Relaxed surfaces of LiNb2O5 (Cmcm)

Miller indices refer to the conventional cell with roughly a = 3.9 Å, b = 10.0 Å, c = 10.6 Å. A slab's termination, or an adsorbate's site, needn't be the most stable one. Unless it was free, the lattice is the bulk crystal's, which may come from another functional.

A (023) slab with C added as an adsorbate (1 C, 12 Li, 24 Nb and 60 O atoms), relaxed in RPBE with the first 60 atoms held:
97
Lattice="7.8289 0 0 1.9572 18.4921 0 0 0 23.0289" pbc="T T F"
O 3.914 2.404 6.298
O 7.829 2.404 6.298
O 1.957 8.521 6.482
O 5.872 8.521 6.482
O 3.914 5.396 6.643
O 7.829 5.396 6.643
O 1.957 0.196 6.907
O 5.872 0.196 6.907
Li 1.957 6.559 6.928
Li 5.872 6.559 6.928
O 1.957 12.287 6.986
O 5.872 12.287 6.986
Nb 3.914 0.639 7.344
Nb 7.829 0.639 7.344
Nb 1.957 10.032 7.38
Nb 5.872 10.032 7.38
O 3.914 10.555 7.367
O 7.829 10.555 7.367
Nb 3.914 12.817 7.409
Nb 7.829 12.817 7.409
Nb 3.914 3.841 7.515
Nb 7.829 3.841 7.515
O 3.914 14.61 7.851
O 7.829 14.61 7.851
Li 3.914 16.73 7.886
Li 7.829 16.73 7.886
O 1.957 3.85 8.074
O 5.872 3.85 8.074
O 1.957 17.345 8.428
O 5.872 17.345 8.428
O 3.914 1.667 8.8
O 7.829 1.667 8.8
O 1.957 6.613 9.025
O 5.872 6.613 9.025
O 1.957 9.515 9.246
O 5.872 9.515 9.246
O 3.914 12.515 9.374
O 7.829 12.515 9.374
O 3.914 4.41 9.682
O 7.829 4.41 9.682
Li 3.914 10.468 9.867
Li 7.829 10.468 9.867
Nb 1.957 4.718 10.115
Nb 5.872 4.718 10.115
Nb 3.914 14.228 10.233
Nb 7.829 14.228 10.233
O 3.914 16.4 10.21
O 7.829 16.4 10.21
O 1.957 14.656 10.319
O 5.872 14.656 10.319
Nb 1.957 16.828 10.296
Nb 5.872 16.828 10.296
Nb 1.957 7.846 10.414
Nb 5.872 7.846 10.414
Li 3.914 2.096 10.662
Li 7.829 2.096 10.662
O 3.914 8.154 10.846
O 7.829 8.154 10.846
O 3.914 0.049 11.155
O 7.829 0.049 11.155
O 1.966 3.049 11.215
O 5.809 3.073 11.242
O 1.92 5.949 11.509
O 5.868 5.958 11.498
O 3.908 10.919 11.722
O 7.862 10.897 11.726
O 3.92 13.733 12.104
O 7.833 13.709 12.097
O 5.887 8.768 12.414
O 1.965 8.688 12.471
O 5.962 16.442 12.616
O 1.906 16.452 12.638
Li 1.957 14.376 12.665
Li 5.886 14.358 12.672
O 7.746 2.028 12.87
O 3.9 2.007 13.036
Nb 3.935 8.737 13.021
Nb 7.832 8.719 13.009
Nb 1.889 2.44 13.129
Nb 5.818 2.535 13.117
Nb 1.934 18.259 13.094
Nb 3.919 11.938 13.182
Nb 7.841 11.925 13.18
Nb 5.906 18.206 13.198
Li 1.5 5.774 13.583
O 1.961 12.371 13.614
O 5.882 12.367 13.601
O 5.841 0.341 13.707
Li 5.751 6 13.651
C 1.833 0.272 13.857
O 7.793 7.143 13.858
O 4.08 7.226 13.927
O 5.853 4.026 14.044
O 1.826 3.89 14.139
O 3.926 10.188 14.228
O 7.832 10.154 14.225
O 4.738 18.194 14.737

A (023) slab (12 Li, 24 Nb and 60 O atoms), relaxed in RPBE with the first 60 atoms held:
96
Lattice="7.8289 0 0 1.9572 18.4921 0 0 0 23.0289" pbc="T T F"
O 3.914 2.404 6.298
O 7.829 2.404 6.298
O 1.957 8.521 6.482
O 5.872 8.521 6.482
O 3.914 5.396 6.643
O 7.829 5.396 6.643
O 1.957 0.196 6.907
O 5.872 0.196 6.907
Li 1.957 6.559 6.928
Li 5.872 6.559 6.928
O 1.957 12.287 6.986
O 5.872 12.287 6.986
Nb 3.914 0.639 7.344
Nb 7.829 0.639 7.344
Nb 1.957 10.032 7.38
Nb 5.872 10.032 7.38
O 3.914 10.555 7.367
O 7.829 10.555 7.367
Nb 3.914 12.817 7.409
Nb 7.829 12.817 7.409
Nb 3.914 3.841 7.515
Nb 7.829 3.841 7.515
O 3.914 14.61 7.851
O 7.829 14.61 7.851
Li 3.914 16.73 7.886
Li 7.829 16.73 7.886
O 1.957 3.85 8.074
O 5.872 3.85 8.074
O 1.957 17.345 8.428
O 5.872 17.345 8.428
O 3.914 1.667 8.8
O 7.829 1.667 8.8
O 1.957 6.613 9.025
O 5.872 6.613 9.025
O 1.957 9.515 9.246
O 5.872 9.515 9.246
O 3.914 12.515 9.374
O 7.829 12.515 9.374
O 3.914 4.41 9.682
O 7.829 4.41 9.682
Li 3.914 10.468 9.867
Li 7.829 10.468 9.867
Nb 1.957 4.718 10.115
Nb 5.872 4.718 10.115
Nb 3.914 14.228 10.233
Nb 7.829 14.228 10.233
O 3.914 16.4 10.21
O 7.829 16.4 10.21
O 1.957 14.656 10.319
O 5.872 14.656 10.319
Nb 1.957 16.828 10.296
Nb 5.872 16.828 10.296
Nb 1.957 7.846 10.414
Nb 5.872 7.846 10.414
Li 3.914 2.096 10.662
Li 7.829 2.096 10.662
O 3.914 8.154 10.846
O 7.829 8.154 10.846
O 3.914 0.049 11.155
O 7.829 0.049 11.155
O 1.959 3.035 11.251
O 5.794 3.044 11.283
O 1.933 5.945 11.508
O 5.852 5.948 11.507
O 3.928 10.902 11.723
O 7.844 10.906 11.722
O 3.912 13.711 12.094
O 7.841 13.718 12.096
O 1.971 8.722 12.44
O 5.884 8.723 12.441
O 5.853 16.397 12.561
Li 1.972 14.366 12.679
Li 5.855 14.425 12.707
O 1.987 16.462 12.651
O 7.779 1.979 13.01
Nb 3.926 8.723 13.016
Nb 7.842 8.728 13.018
Nb 5.777 2.431 13.135
Nb 1.901 2.481 13.105
Nb 9.69 18.264 13.066
O 3.808 1.869 13.162
Nb 3.925 11.926 13.18
Nb 7.837 11.931 13.178
Nb 5.812 18.101 13.402
Li 1.637 5.879 13.631
Li 5.524 5.861 13.606
O 1.965 12.362 13.604
O 5.878 12.356 13.599
O 5.886 0.316 13.686
O 3.982 7.174 13.889
O 7.906 7.188 13.901
O 1.854 3.946 14.088
O 5.76 3.924 14.065
O 3.922 10.164 14.226
O 7.84 10.171 14.226
O 5.372 17.778 15.046

A (023) slab with Cl added as an adsorbate (1 Cl, 12 Li, 24 Nb and 60 O atoms), relaxed in RPBE with the first 50 atoms held:
97
Lattice="7.8289 0 0 1.9572 18.4921 0 0 0 23.0289" pbc="T T F"
O 3.914 2.404 6.298
O 7.829 2.404 6.298
O 1.957 8.521 6.482
O 5.872 8.521 6.482
O 3.914 5.396 6.643
O 7.829 5.396 6.643
O 1.957 0.196 6.907
O 5.872 0.196 6.907
Li 1.957 6.559 6.928
Li 5.872 6.559 6.928
O 1.957 12.287 6.986
O 5.872 12.287 6.986
Nb 3.914 0.639 7.344
Nb 7.829 0.639 7.344
Nb 1.957 10.032 7.38
Nb 5.872 10.032 7.38
O 3.914 10.555 7.367
O 7.829 10.555 7.367
Nb 3.914 12.817 7.409
Nb 7.829 12.817 7.409
Nb 3.914 3.841 7.515
Nb 7.829 3.841 7.515
O 3.914 14.61 7.851
O 7.829 14.61 7.851
Li 3.914 16.73 7.886
Li 7.829 16.73 7.886
O 1.957 3.85 8.074
O 5.872 3.85 8.074
O 1.957 17.345 8.428
O 5.872 17.345 8.428
O 3.914 1.667 8.8
O 7.829 1.667 8.8
O 1.957 6.613 9.025
O 5.872 6.613 9.025
O 1.957 9.515 9.246
O 5.872 9.515 9.246
O 3.914 12.515 9.374
O 7.829 12.515 9.374
O 3.914 4.41 9.682
O 7.829 4.41 9.682
Li 3.914 10.468 9.867
Li 7.829 10.468 9.867
Nb 1.957 4.718 10.115
Nb 5.872 4.718 10.115
Nb 3.914 14.228 10.233
Nb 7.829 14.228 10.233
O 3.914 16.4 10.21
O 7.829 16.4 10.21
Nb 1.957 16.828 10.296
Nb 5.872 16.828 10.296
O 5.865 14.544 10.171
O 1.955 14.644 10.277
Nb 1.949 7.843 10.418
Nb 5.864 7.845 10.415
Li 3.655 2.072 10.618
Li 7.857 2.002 10.673
O 3.902 8.143 10.843
O 3.344 0.167 10.902
O 7.82 8.137 10.851
O 0.003 0.008 11.1
O 5.933 3.05 11.239
O 1.914 3.044 11.255
O 1.99 5.939 11.512
O 5.87 5.949 11.505
O 3.878 10.875 11.724
O 7.817 10.897 11.72
O 3.898 13.689 12.081
O 7.821 13.719 12.093
O 5.847 8.741 12.427
O 1.938 8.685 12.463
O 5.737 16.271 12.538
O 1.999 16.399 12.567
Li 1.955 14.32 12.682
Li 5.832 14.316 12.685
Nb 5.942 18.126 12.671
O 3.934 1.967 12.966
Nb 3.899 8.703 13.012
Nb 7.8 8.715 13.022
O 7.828 1.86 13.106
Nb 1.979 2.409 13.092
Nb 5.876 2.459 13.06
O 5.827 0.163 13.156
Nb 3.893 11.903 13.178
Nb 7.811 11.917 13.177
Nb 2.026 18.122 13.215
O 1.999 0.181 13.356
Li 2.355 5.807 13.583
Li 6.057 5.923 13.629
O 5.852 12.342 13.59
O 1.943 12.353 13.601
O 3.902 7.136 13.871
O 7.684 7.19 13.916
O 2.022 3.889 14.044
O 5.886 3.95 13.995
O 3.897 10.139 14.226
O 7.811 10.165 14.226
Cl 9.642 17.777 15.56

A (110) slab with Cl added as an adsorbate (1 Cl, 12 Li, 24 Nb and 60 O atoms), relaxed in RPBE with the first 48 atoms held:
97
Lattice="-10.8226 0 0 -5.4113 -10.6251 0 0 0 24.376" pbc="T T F"
O -9.603 -4.87 6.255
O -4.192 -4.87 6.255
O -9.603 -0.442 6.255
O -4.192 -0.442 6.255
O -14.155 -7.969 6.493
O -8.744 -7.969 6.493
Li -8.507 -2.656 6.838
Li -3.096 -2.656 6.838
Nb -13.621 -9.824 6.927
Nb -8.209 -9.824 6.927
Nb -13.621 -6.113 6.927
Nb -8.209 -6.113 6.927
O -12.612 -4.101 7.068
O -7.201 -4.101 7.068
O -7.201 -1.212 7.068
O -1.79 -1.212 7.068
O -11.766 -9.475 7.246
O -6.355 -9.475 7.246
O -11.766 -6.462 7.246
O -6.355 -6.462 7.246
Li -10.622 -7.969 7.538
Li -5.211 -7.969 7.538
Nb -10.938 -4.573 7.677
Nb -5.526 -4.573 7.677
Nb -10.938 -0.74 7.677
Nb -5.526 -0.74 7.677
O -10.3 -2.656 7.942
O -4.889 -2.656 7.942
O -14.551 -9.807 8.583
O -9.14 -9.807 8.583
O -9.14 -6.131 8.583
O -3.729 -6.131 8.583
O -11.169 -4.868 9.688
O -5.758 -4.868 9.688
O -5.758 -0.445 9.688
O -0.346 -0.445 9.688
Li -9.86 -2.656 10.149
Li -4.449 -2.656 10.149
O -10.231 -7.969 10.469
O -4.82 -7.969 10.469
Nb -14.957 -9.807 10.555
Nb -9.546 -9.807 10.555
Nb -9.546 -6.13 10.555
Nb -4.134 -6.13 10.555
O -8.624 -4.126 10.646
O -3.212 -4.126 10.646
O -8.624 -1.187 10.646
O -3.212 -1.187 10.646
O -13.283 -9.436 11.237
O -7.86 -9.44 11.22
O -13.273 -6.501 11.221
O -7.859 -6.506 11.209
Nb -12.354 -4.491 11.323
Nb -6.945 -4.506 11.318
Nb -1.531 -0.826 11.316
O -11.664 -2.659 11.398
Nb -6.962 -0.823 11.401
O -6.267 -2.652 11.465
Li -12.043 -7.973 11.736
Li -6.625 -7.975 11.724
O -10.718 -10.186 12.163
O -5.33 -10.17 12.175
O -10.722 -5.754 12.199
O -5.311 -5.773 12.184
O -7.357 -4.554 13.28
O -12.79 -4.486 13.278
O -1.972 -0.85 13.265
O -7.287 -0.74 13.364
O -11.55 -7.979 13.893
O -6.18 -7.976 13.913
Nb -10.972 -9.922 14.179
Nb -5.485 -9.862 14.178
Nb -10.925 -6.08 14.197
Nb -5.522 -6.061 14.196
Li -5.883 -2.63 14.204
Li -11.209 -2.649 14.52
O -10.043 -1.143 14.487
O -10.109 -4.191 14.638
O -4.7 -4.163 14.565
O -4.697 -1.172 14.589
O -9.26 -9.467 14.796
O -14.682 -9.365 14.798
O -9.262 -6.555 14.831
O -3.863 -6.527 14.827
Nb -8.249 -4.54 14.945
Nb -2.858 -4.502 14.937
Nb -2.851 -0.795 14.924
Li -7.977 -8.019 15.046
Li -13.329 -7.99 15.135
Nb -8.305 -0.839 15.187
O -7.698 -2.695 15.336
O -2.301 -2.66 15.383
O -6.821 -10.225 15.576
O -12.227 -10.114 15.589
O -12.271 -5.77 15.581
O -6.845 -5.759 15.618
Cl -8.933 -0.766 17.502

A (110) slab with Cl added as an adsorbate (1 Cl, 12 Li, 24 Nb and 60 O atoms), relaxed in RPBE with the first 48 atoms held:
97
Lattice="-10.8226 0 0 -5.4113 -10.6251 0 0 0 24.376" pbc="T T F"
O -9.603 -4.87 6.255
O -4.192 -4.87 6.255
O -9.603 -0.442 6.255
O -4.192 -0.442 6.255
O -14.155 -7.969 6.493
O -8.744 -7.969 6.493
Li -8.507 -2.656 6.838
Li -3.096 -2.656 6.838
Nb -13.621 -9.824 6.927
Nb -8.209 -9.824 6.927
Nb -13.621 -6.113 6.927
Nb -8.209 -6.113 6.927
O -12.612 -4.101 7.068
O -7.201 -4.101 7.068
O -7.201 -1.212 7.068
O -1.79 -1.212 7.068
O -11.766 -9.475 7.246
O -6.355 -9.475 7.246
O -11.766 -6.462 7.246
O -6.355 -6.462 7.246
Li -10.622 -7.969 7.538
Li -5.211 -7.969 7.538
Nb -10.938 -4.573 7.677
Nb -5.526 -4.573 7.677
Nb -10.938 -0.74 7.677
Nb -5.526 -0.74 7.677
O -10.3 -2.656 7.942
O -4.889 -2.656 7.942
O -14.551 -9.807 8.583
O -9.14 -9.807 8.583
O -9.14 -6.131 8.583
O -3.729 -6.131 8.583
O -11.169 -4.868 9.688
O -5.758 -4.868 9.688
O -5.758 -0.445 9.688
O -0.346 -0.445 9.688
Li -9.86 -2.656 10.149
Li -4.449 -2.656 10.149
O -10.231 -7.969 10.469
O -4.82 -7.969 10.469
Nb -14.957 -9.807 10.555
Nb -9.546 -9.807 10.555
Nb -9.546 -6.13 10.555
Nb -4.134 -6.13 10.555
O -8.624 -4.126 10.646
O -3.212 -4.126 10.646
O -8.624 -1.187 10.646
O -3.212 -1.187 10.646
O -13.265 -9.421 11.186
O -7.861 -9.435 11.214
O -13.273 -6.503 11.214
O -7.854 -6.516 11.186
Nb -12.351 -4.488 11.316
Nb -1.529 -0.825 11.316
Nb -6.957 -4.516 11.353
O -11.678 -2.656 11.373
Nb -6.957 -0.796 11.353
O -6.283 -2.656 11.528
Li -12.023 -7.959 11.727
Li -6.612 -7.978 11.727
O -10.714 -10.162 12.186
O -5.312 -10.159 12.198
O -10.723 -5.779 12.198
O -5.302 -5.776 12.186
O -7.373 -4.672 13.299
O -12.823 -4.47 13.254
O -2.001 -0.843 13.254
O -7.373 -0.64 13.299
O -11.569 -7.982 13.953
O -6.158 -7.955 13.953
Li -5.742 -2.656 13.974
Nb -10.955 -9.892 14.207
Nb -5.452 -9.873 14.217
Nb -10.863 -6.064 14.217
Nb -5.544 -6.045 14.207
O -10.034 -4.18 14.52
O -4.669 -4.146 14.511
O -4.669 -1.166 14.511
O -10.034 -1.132 14.52
O -9.269 -9.457 14.847
O -3.858 -6.481 14.847
O -14.673 -9.36 14.895
O -9.262 -6.578 14.895
Nb -2.838 -4.489 14.908
Nb -2.838 -0.823 14.908
Nb -8.211 -4.419 15.029
Nb -8.211 -0.894 15.029
Li -7.956 -8.022 15.088
Li -13.367 -7.916 15.088
O -7.402 -2.656 15.082
Li -10.913 -2.656 15.422
O -2.27 -2.656 15.429
O -12.219 -10.245 15.647
O -6.822 -10.229 15.58
O -12.233 -5.709 15.58
O -6.808 -5.693 15.647
Cl -9.288 -2.656 17.188

A (023) slab with N added as an adsorbate (12 Li, 1 N, 24 Nb and 60 O atoms), relaxed in r2SCAN with the first 58 atoms held:
97
Lattice="7.7603 0 0 1.9401 18.1479 0 0 0 22.9032" pbc="T T F"
O 3.88 2.337 6.291
O 7.76 2.337 6.291
O 1.94 8.324 6.484
O 5.82 8.324 6.484
O 3.88 5.31 6.695
O 7.76 5.31 6.695
O 1.94 0.182 6.936
O 5.82 0.182 6.936
Li 1.94 6.408 6.935
Li 5.82 6.408 6.935
O 1.94 12.036 6.933
O 5.82 12.036 6.933
Nb 3.88 0.612 7.345
Nb 7.76 0.612 7.345
Nb 1.94 9.84 7.346
Nb 5.82 9.84 7.346
O 3.88 10.348 7.314
O 7.76 10.348 7.314
Nb 3.88 12.55 7.362
Nb 7.76 12.55 7.362
Nb 3.88 3.746 7.524
Nb 7.76 3.746 7.524
O 3.88 14.324 7.908
O 7.76 14.324 7.908
Li 3.88 16.423 7.933
Li 7.76 16.423 7.933
O 1.94 3.75 8.068
O 5.82 3.75 8.068
O 1.94 17.012 8.41
O 5.82 17.012 8.41
O 3.88 1.672 8.769
O 7.76 1.672 8.769
O 1.94 6.469 8.97
O 5.82 6.469 8.97
O 1.94 9.367 9.204
O 5.82 9.367 9.204
O 3.88 12.221 9.318
O 7.76 12.221 9.318
O 3.88 4.319 9.649
O 7.76 4.319 9.649
Li 3.88 10.249 9.8
Li 7.76 10.249 9.8
Nb 1.94 4.625 10.058
Nb 5.82 4.625 10.058
Nb 3.88 13.943 10.113
Nb 7.76 13.943 10.113
O 1.94 14.38 10.245
O 5.82 14.38 10.245
O 3.88 16.1 10.159
O 7.76 16.1 10.159
Nb 1.94 7.707 10.345
Nb 5.82 7.707 10.345
Nb 1.94 16.536 10.29
Nb 5.82 16.536 10.29
Li 3.88 2.083 10.603
Li 7.76 2.083 10.603
O 3.88 8.012 10.754
O 7.76 8.012 10.754
O 4.217 0.05 11.011
O 7.249 0.048 10.965
O 5.736 2.97 11.14
O 2.046 3.074 11.23
O 1.927 5.886 11.425
O 5.791 5.857 11.439
O 1.809 0.203 11.646
O 3.908 10.656 11.633
O 7.752 10.689 11.625
O 3.876 13.462 11.987
O 7.761 13.507 11.998
O 1.953 8.637 12.297
O 5.825 8.561 12.345
Li 1.967 14.144 12.516
Li 5.772 14.146 12.526
O 2.056 16.211 12.48
O 5.543 16.172 12.495
O 7.796 2.09 12.699
Nb 3.879 8.588 12.874
Nb 7.775 8.607 12.886
Nb 2.077 18.033 12.928
Nb 5.146 17.973 12.86
O 3.839 1.792 13.005
Nb 5.816 2.329 12.973
Nb 7.759 11.745 13.05
Nb 1.917 2.521 13.086
Nb 3.884 11.724 13.053
Li 5.395 5.68 13.44
O 1.943 12.153 13.446
Li 1.855 5.937 13.503
O 5.817 12.16 13.456
O 6.16 0.4 13.615
O 3.843 7.001 13.677
O 7.917 7.087 13.749
O 5.74 3.788 13.932
O 1.94 4.014 13.978
N 1.73 0.326 14.06
O 3.88 9.991 14.107
O 7.763 10.031 14.105

A (023) slab with N added as an adsorbate (12 Li, 1 N, 24 Nb and 60 O atoms), relaxed in r2SCAN with the first 58 atoms held:
97
Lattice="7.7603 0 0 1.9401 18.1479 0 0 0 22.9032" pbc="T T F"
O 3.88 2.337 6.291
O 7.76 2.337 6.291
O 1.94 8.324 6.484
O 5.82 8.324 6.484
O 3.88 5.31 6.695
O 7.76 5.31 6.695
O 1.94 0.182 6.936
O 5.82 0.182 6.936
Li 1.94 6.408 6.935
Li 5.82 6.408 6.935
O 1.94 12.036 6.933
O 5.82 12.036 6.933
Nb 3.88 0.612 7.345
Nb 7.76 0.612 7.345
Nb 1.94 9.84 7.346
Nb 5.82 9.84 7.346
O 3.88 10.348 7.314
O 7.76 10.348 7.314
Nb 3.88 12.55 7.362
Nb 7.76 12.55 7.362
Nb 3.88 3.746 7.524
Nb 7.76 3.746 7.524
O 3.88 14.324 7.908
O 7.76 14.324 7.908
Li 3.88 16.423 7.933
Li 7.76 16.423 7.933
O 1.94 3.75 8.068
O 5.82 3.75 8.068
O 1.94 17.012 8.41
O 5.82 17.012 8.41
O 3.88 1.672 8.769
O 7.76 1.672 8.769
O 1.94 6.469 8.97
O 5.82 6.469 8.97
O 1.94 9.367 9.204
O 5.82 9.367 9.204
O 3.88 12.221 9.318
O 7.76 12.221 9.318
O 3.88 4.319 9.649
O 7.76 4.319 9.649
Li 3.88 10.249 9.8
Li 7.76 10.249 9.8
Nb 1.94 4.625 10.058
Nb 5.82 4.625 10.058
Nb 3.88 13.943 10.113
Nb 7.76 13.943 10.113
O 1.94 14.38 10.245
O 5.82 14.38 10.245
O 3.88 16.1 10.159
O 7.76 16.1 10.159
Nb 1.94 7.707 10.345
Nb 5.82 7.707 10.345
Nb 1.94 16.536 10.29
Nb 5.82 16.536 10.29
Li 3.88 2.083 10.603
Li 7.76 2.083 10.603
O 3.88 8.012 10.754
O 7.76 8.012 10.754
O 0.51 0.041 10.892
O 3.265 0.114 10.959
O 2.018 2.983 11.101
O 5.693 3.086 11.177
O 1.966 5.862 11.434
O 5.84 5.891 11.424
O 5.948 0.289 11.481
O 3.842 10.664 11.625
O 7.756 10.664 11.625
O 3.858 13.472 11.984
O 7.766 13.463 11.982
O 1.929 8.568 12.33
O 5.805 8.616 12.306
O 5.905 16.056 12.443
O 1.756 16.24 12.383
Li 5.817 14.14 12.519
Li 1.89 14.214 12.515
Nb 6.387 17.886 12.505
O 7.723 2.115 12.558
O 3.891 1.812 12.876
Nb 1.955 2.302 12.938
Nb 3.874 8.579 12.881
Nb 7.744 8.586 12.887
Nb 9.491 18.115 12.873
Nb 3.859 11.723 13.046
Nb 7.75 11.721 13.049
Nb 5.82 2.429 13.059
O 5.806 12.135 13.429
Li 2.324 5.654 13.477
Li 6.02 5.785 13.521
O 1.928 12.138 13.455
O 1.518 0.477 13.639
O 3.859 7.012 13.7
O 7.637 7.051 13.733
N 6.034 0.511 13.916
O 1.993 3.748 13.921
O 5.825 3.901 14.014
O 3.87 9.997 14.101
O 7.748 10.007 14.107

A (023) slab with N added as an adsorbate (12 Li, 1 N, 24 Nb and 60 O atoms), relaxed in r2SCAN with the first 58 atoms held:
97
Lattice="7.7603 0 0 1.9401 18.1479 0 0 0 22.9032" pbc="T T F"
O 3.88 2.337 6.291
O 7.76 2.337 6.291
O 1.94 8.324 6.484
O 5.82 8.324 6.484
O 3.88 5.31 6.695
O 7.76 5.31 6.695
O 1.94 0.182 6.936
O 5.82 0.182 6.936
Li 1.94 6.408 6.935
Li 5.82 6.408 6.935
O 1.94 12.036 6.933
O 5.82 12.036 6.933
Nb 3.88 0.612 7.345
Nb 7.76 0.612 7.345
Nb 1.94 9.84 7.346
Nb 5.82 9.84 7.346
O 3.88 10.348 7.314
O 7.76 10.348 7.314
Nb 3.88 12.55 7.362
Nb 7.76 12.55 7.362
Nb 3.88 3.746 7.524
Nb 7.76 3.746 7.524
O 3.88 14.324 7.908
O 7.76 14.324 7.908
Li 3.88 16.423 7.933
Li 7.76 16.423 7.933
O 1.94 3.75 8.068
O 5.82 3.75 8.068
O 1.94 17.012 8.41
O 5.82 17.012 8.41
O 3.88 1.672 8.769
O 7.76 1.672 8.769
O 1.94 6.469 8.97
O 5.82 6.469 8.97
O 1.94 9.367 9.204
O 5.82 9.367 9.204
O 3.88 12.221 9.318
O 7.76 12.221 9.318
O 3.88 4.319 9.649
O 7.76 4.319 9.649
Li 3.88 10.249 9.8
Li 7.76 10.249 9.8
Nb 1.94 4.625 10.058
Nb 5.82 4.625 10.058
Nb 3.88 13.943 10.113
Nb 7.76 13.943 10.113
O 1.94 14.38 10.245
O 5.82 14.38 10.245
O 3.88 16.1 10.159
O 7.76 16.1 10.159
Nb 1.94 7.707 10.345
Nb 5.82 7.707 10.345
Nb 1.94 16.536 10.29
Nb 5.82 16.536 10.29
Li 3.88 2.083 10.603
Li 7.76 2.083 10.603
O 3.88 8.012 10.754
O 7.76 8.012 10.754
O 4.561 0.197 10.787
O 7.549 0.092 10.894
O 5.663 3.026 11.137
O 2.033 3.07 11.207
O 1.939 5.897 11.418
O 5.872 5.865 11.433
O 3.894 10.68 11.624
O 7.733 10.658 11.63
O 3.872 13.484 11.988
O 7.783 13.459 11.978
N 2.034 0.207 12.28
O 5.816 8.548 12.347
O 1.928 8.651 12.284
O 5.977 16.044 12.375
O 2.001 16.255 12.449
O 7.718 2.105 12.495
Li 5.855 14.145 12.491
Li 1.958 14.225 12.525
Nb 5.755 17.941 12.527
Nb 3.862 8.599 12.889
Nb 7.766 8.594 12.876
Nb 5.79 2.433 12.971
Nb 3.884 11.735 13.048
Nb 7.764 11.725 13.048
Nb 2.076 18.123 12.961
O 3.852 1.99 13.081
Nb 1.864 2.379 13.128
O 5.933 0.403 13.349
O 1.943 12.139 13.446
O 5.828 12.152 13.442
Li 6.328 5.682 13.468
Li 2.033 5.84 13.522
O 7.816 7.017 13.687
O 3.697 7.084 13.748
O 1.834 3.943 13.929
O 5.976 3.852 13.98
O 3.881 10.026 14.106
O 7.764 10 14.106
O 0.963 0.904 14.391

A (023) slab with N added as an adsorbate (12 Li, 1 N, 24 Nb and 60 O atoms), relaxed in r2SCAN with the first 58 atoms held:
97
Lattice="7.7603 0 0 1.9401 18.1479 0 0 0 22.9032" pbc="T T F"
O 3.88 2.337 6.291
O 7.76 2.337 6.291
O 1.94 8.324 6.484
O 5.82 8.324 6.484
O 3.88 5.31 6.695
O 7.76 5.31 6.695
O 1.94 0.182 6.936
O 5.82 0.182 6.936
Li 1.94 6.408 6.935
Li 5.82 6.408 6.935
O 1.94 12.036 6.933
O 5.82 12.036 6.933
Nb 3.88 0.612 7.345
Nb 7.76 0.612 7.345
Nb 1.94 9.84 7.346
Nb 5.82 9.84 7.346
O 3.88 10.348 7.314
O 7.76 10.348 7.314
Nb 3.88 12.55 7.362
Nb 7.76 12.55 7.362
Nb 3.88 3.746 7.524
Nb 7.76 3.746 7.524
O 3.88 14.324 7.908
O 7.76 14.324 7.908
Li 3.88 16.423 7.933
Li 7.76 16.423 7.933
O 1.94 3.75 8.068
O 5.82 3.75 8.068
O 1.94 17.012 8.41
O 5.82 17.012 8.41
O 3.88 1.672 8.769
O 7.76 1.672 8.769
O 1.94 6.469 8.97
O 5.82 6.469 8.97
O 1.94 9.367 9.204
O 5.82 9.367 9.204
O 3.88 12.221 9.318
O 7.76 12.221 9.318
O 3.88 4.319 9.649
O 7.76 4.319 9.649
Li 3.88 10.249 9.8
Li 7.76 10.249 9.8
Nb 1.94 4.625 10.058
Nb 5.82 4.625 10.058
Nb 3.88 13.943 10.113
Nb 7.76 13.943 10.113
O 1.94 14.38 10.245
O 5.82 14.38 10.245
O 3.88 16.1 10.159
O 7.76 16.1 10.159
Nb 1.94 7.707 10.345
Nb 5.82 7.707 10.345
Nb 1.94 16.536 10.29
Nb 5.82 16.536 10.29
Li 3.88 2.083 10.603
Li 7.76 2.083 10.603
O 3.88 8.012 10.754
O 7.76 8.012 10.754
O 7.76 0.079 10.876
O 3.879 0.161 11.025
O 1.873 2.967 11.183
O 5.887 2.968 11.184
O 1.945 5.863 11.43
O 5.816 5.863 11.43
O 3.875 10.654 11.632
O 7.766 10.653 11.632
O 3.9 13.461 11.984
O 7.741 13.461 11.983
O 1.94 8.575 12.331
O 5.82 8.581 12.326
O 1.941 16.081 12.344
Li 5.82 14.05 12.51
O 5.821 16.21 12.45
Li 1.941 14.199 12.585
O 3.88 2.034 12.888
Nb 3.88 8.585 12.883
Nb 7.76 8.585 12.881
Nb 5.821 17.998 12.93
Nb 1.903 2.457 13.035
Nb 5.858 2.457 13.035
O 7.761 1.877 13.119
Nb 3.877 11.719 13.053
Nb 7.764 11.719 13.053
O 1.94 12.127 13.441
O 5.82 12.136 13.449
O 2.105 0.32 13.512
O 5.657 0.319 13.511
Li 1.936 5.894 13.491
Li 5.825 5.892 13.493
Nb 1.941 17.697 13.473
O 3.884 7.022 13.707
O 7.756 7.019 13.703
O 1.927 3.965 13.904
O 5.835 3.965 13.905
O 3.883 9.995 14.109
O 7.758 9.994 14.108
N 1.941 17.113 15.047
